Relaxed structures: SrPbTeO6

One point defect at a time was put into SrPbTeO6: Sr interstitial; Pb interstitial; H interstitial. The perfect cell has 27 atoms. Its lattice was held, and the atoms relaxed.

SrPbTeO6 (P312), relaxed in GAM (VASP):
{"group": "P312", "cell": {"a": 5.529, "c": 5.36}, "sites": [["O", "6l", 0.035, 0.3899, 0.2909], ["Pb", "1f", "2/3", "1/3", 0.5], ["Sr", "1a", 0, 0, 0], ["Te", "1d", "1/3", "2/3", 0.5]]}

A neutral Sr interstitial in SrPbTeO6 (P312), 27-atom cell, relaxed in r2SCAN (our DFT code):
{"group": "R3", "cell": {"a": 9.457, "c": 15.956}, "sites": [["O", "9b", 0.0447, 0.8417, 0.9099], ["O", "9b", 0.0831, 0.8522, 0.2484], ["O", "9b", 0.0967, 0.8802, 0.544], ["O", "9b", 0.1695, 0.7862, 0.0874], ["O", "9b", 0.1828, 0.7357, 0.4223], ["O", "9b", 0.216, 0.4337, 0.7839], ["Pb", "3a", 0, 0, 0.1803], ["Pb", "3a", 0, 0, 0.6271], ["Pb", "3a", 0, 0, 0.8291], ["Sr", "3a", 0, 0, 0.4105], ["Sr", "9b", 0.048, 0.3715, 0.6571], ["Te", "9b", 0.001, 0.6623, 0.8316]]}

A neutral Sr interstitial in SrPbTeO6 (P312), 27-atom cell, relaxed in PBEsol (our DFT code):
{"group": "R3", "cell": {"a": 9.463, "c": 15.886}, "sites": [["O", "9b", 0.0439, 0.8413, 0.5778], ["O", "9b", 0.0844, 0.853, 0.9156], ["O", "9b", 0.0981, 0.882, 0.2107], ["O", "9b", 0.1707, 0.7866, 0.7529], ["O", "9b", 0.1836, 0.7354, 0.0876], ["O", "9b", 0.2149, 0.4335, 0.4498], ["Pb", "3a", 0, 0, 0.2956], ["Pb", "3a", 0, 0, 0.4963], ["Pb", "3a", 0, 0, 0.8473], ["Sr", "3a", 0, 0, 0.0807], ["Sr", "9b", 0.0479, 0.3722, 0.3232], ["Te", "9b", 0.0009, 0.662, 0.498]]}

A neutral Sr interstitial in SrPbTeO6 (P312), 27-atom cell, relaxed in GAM (VASP):
{"group": "R3", "cell": {"a": 9.577, "c": 16.081}, "sites": [["O", "9b", 0.0566, 0.8467, 0.574], ["O", "9b", 0.0801, 0.8518, 0.9135], ["O", "9b", 0.0964, 0.8727, 0.2149], ["O", "9b", 0.1711, 0.7829, 0.7565], ["O", "9b", 0.1832, 0.7374, 0.0896], ["O", "9b", 0.2131, 0.7779, 0.446], ["Pb", "3a", 0, 0, 0.2943], ["Pb", "3a", 0, 0, 0.4972], ["Pb", "3a", 0, 0, 0.8439], ["Sr", "3a", 0, 0, 0.0766], ["Sr", "9b", 0.0409, 0.3692, 0.3257], ["Te", "9b", 0.002, 0.6639, 0.4981]]}

A neutral Pb interstitial in SrPbTeO6 (P312), 27-atom cell, relaxed in r2SCAN (our DFT code):
{"group": "R3", "cell": {"a": 9.457, "c": 15.956}, "sites": [["O", "9b", 0.0804, 0.8533, 0.2491], ["O", "9b", 0.0844, 0.8638, 0.9049], ["O", "9b", 0.0869, 0.5578, 0.2362], ["O", "9b", 0.1866, 0.7471, 0.4289], ["O", "9b", 0.1957, 0.7755, 0.1084], ["O", "9b", 0.1971, 0.751, 0.7731], ["Pb", "3a", 0, 0, 0.1778], ["Pb", "3a", 0, 0, 0.3842], ["Pb", "3a", 0, 0, 0.6272], ["Pb", "3a", 0, 0, 0.8335], ["Sr", "9b", 0, 0.3041, 0.0057], ["Te", "9b", 0, 0.6699, 0.5057]]}

A neutral Pb interstitial in SrPbTeO6 (P312), 27-atom cell, relaxed in PBEsol (our DFT code):
{"group": "R3", "cell": {"a": 9.463, "c": 15.886}, "sites": [["O", "9b", 0.0802, 0.8539, 0.9145], ["O", "9b", 0.0846, 0.8642, 0.57], ["O", "9b", 0.0867, 0.556, 0.9007], ["O", "9b", 0.1873, 0.7469, 0.0917], ["O", "9b", 0.1973, 0.7773, 0.7721], ["O", "9b", 0.1976, 0.7514, 0.4362], ["Pb", "3a", 0, 0, 0.0476], ["Pb", "3a", 0, 0, 0.2919], ["Pb", "3a", 0, 0, 0.4978], ["Pb", "3a", 0, 0, 0.8417], ["Sr", "9b", 0, 0.3041, 0.6697], ["Te", "9b", 0, 0.67, 0.1698]]}

A neutral Pb interstitial in SrPbTeO6 (P312), 27-atom cell, relaxed in GAM (VASP):
{"group": "R3", "cell": {"a": 9.577, "c": 16.081}, "sites": [["O", "9b", 0.0791, 0.8526, 0.9124], ["O", "9b", 0.085, 0.5601, 0.9011], ["O", "9b", 0.0851, 0.8626, 0.5691], ["O", "9b", 0.1859, 0.746, 0.0938], ["O", "9b", 0.1919, 0.7735, 0.772], ["O", "9b", 0.1958, 0.7514, 0.4369], ["Pb", "3a", 0, 0, 0.0488], ["Pb", "3a", 0, 0, 0.2909], ["Pb", "3a", 0, 0, 0.4992], ["Pb", "3a", 0, 0, 0.8402], ["Sr", "9b", 0.0001, 0.3024, 0.6697], ["Te", "9b", 0.0025, 0.6667, 0.8364]]}

A neutral H interstitial in SrPbTeO6 (P312), 27-atom cell, relaxed in r2SCAN (our DFT code):
28
Lattice="-5.4603 0 5.3187 2.7301 -4.7287 5.3187 2.7301 4.7287 5.3187" pbc="T T T"
O 1.572 -3.103 3.794
O 1.881 2.872 3.829
O -3.452 0.145 3.892
Sr -0.107 0.081 5.391
Sr 2.662 4.691 5.373
O 0.701 -1.848 6.871
O 1.167 1.776 6.898
O -1.832 2.819 6.946
O -1.688 -3.104 7.017
O -4.216 1.414 6.978
O -1.915 0.098 7.08
O 3.574 3.084 7.056
Pb 2.736 -1.657 7.832
Te -0.054 -3.155 8.063
Pb -2.725 -1.574 8.129
Te -2.689 1.532 8.127
Te 2.705 1.696 8.052
Pb -0.037 3.173 8.095
O 2.091 0.178 8.994
O 1.543 -3.048 9.115
O -0.902 -1.862 9.241
O -1.088 1.672 9.235
O 1.807 2.912 9.229
O -3.319 0.141 9.369
Sr 0.277 -0.063 10.639
H -2.48 0.565 11.114
O -1.98 0.42 11.95
O 3.328 0.139 12.229

A neutral H interstitial in SrPbTeO6 (P312), 27-atom cell, relaxed in PBEsol (our DFT code):
28
Lattice="-5.4632 0 5.2954 2.7316 -4.7313 5.2954 2.7316 4.7313 5.2954" pbc="T T T"
Sr -0.046 -0.009 0.067
O 1.579 -3.136 3.757
O -3.464 0.153 3.876
O 1.898 2.898 3.852
Sr -0.114 0.056 5.381
H 2.914 0.45 5.714
O 0.761 -1.841 6.839
O 1.151 1.775 6.833
O -1.668 -3.074 6.949
O -1.84 2.84 6.907
O -1.936 0.106 7.034
O -4.24 1.446 6.971
O 3.596 3.065 6.975
Pb 2.744 -1.649 7.879
Te -0.042 -3.149 8.023
Te 2.701 1.688 7.985
Pb -0.03 3.184 8.049
Pb -2.728 -1.574 8.101
Te -2.684 1.548 8.107
O 2.062 0.19 8.975
O 1.547 -3.061 9.116
O -0.893 -1.847 9.21
O -1.069 1.676 9.205
O 1.829 2.934 9.17
O -3.31 0.148 9.376
Sr 0.252 -0.044 10.607
O -2.027 0.348 11.87
O 3.348 0.147 12.156

A neutral H interstitial in SrPbTeO6 (P312), 27-atom cell, relaxed in GAM (VASP):
28
Lattice="-5.5293 0 5.3603 2.7646 -4.7885 5.3603 2.7646 4.7885 5.3603" pbc="T T T"
Sr -0.048 -0.006 0.067
O 1.581 -3.137 3.81
O -3.522 0.161 3.891
O 1.953 2.909 3.872
Sr -0.095 0.05 5.45
H 2.997 0.517 5.883
O 0.761 -1.895 6.947
O -1.669 -3.121 7.038
O -4.272 1.509 7.032
O 1.195 1.783 6.963
O -1.858 2.855 6.991
O -1.983 0.122 7.092
O 3.616 3.083 7.082
Pb 2.768 -1.677 8.013
Te -0.049 -3.201 8.117
Te 2.735 1.727 8.122
Pb -2.754 -1.592 8.169
Te -2.721 1.561 8.171
Pb -0.038 3.215 8.15
O 2.109 0.225 9.1
O 1.53 -3.129 9.217
O -0.898 -1.89 9.283
O -1.105 1.67 9.271
O 1.849 2.969 9.282
O -3.37 0.16 9.403
Sr 0.241 -0.059 10.734
O -2.031 0.373 12.067
O 3.378 0.151 12.325
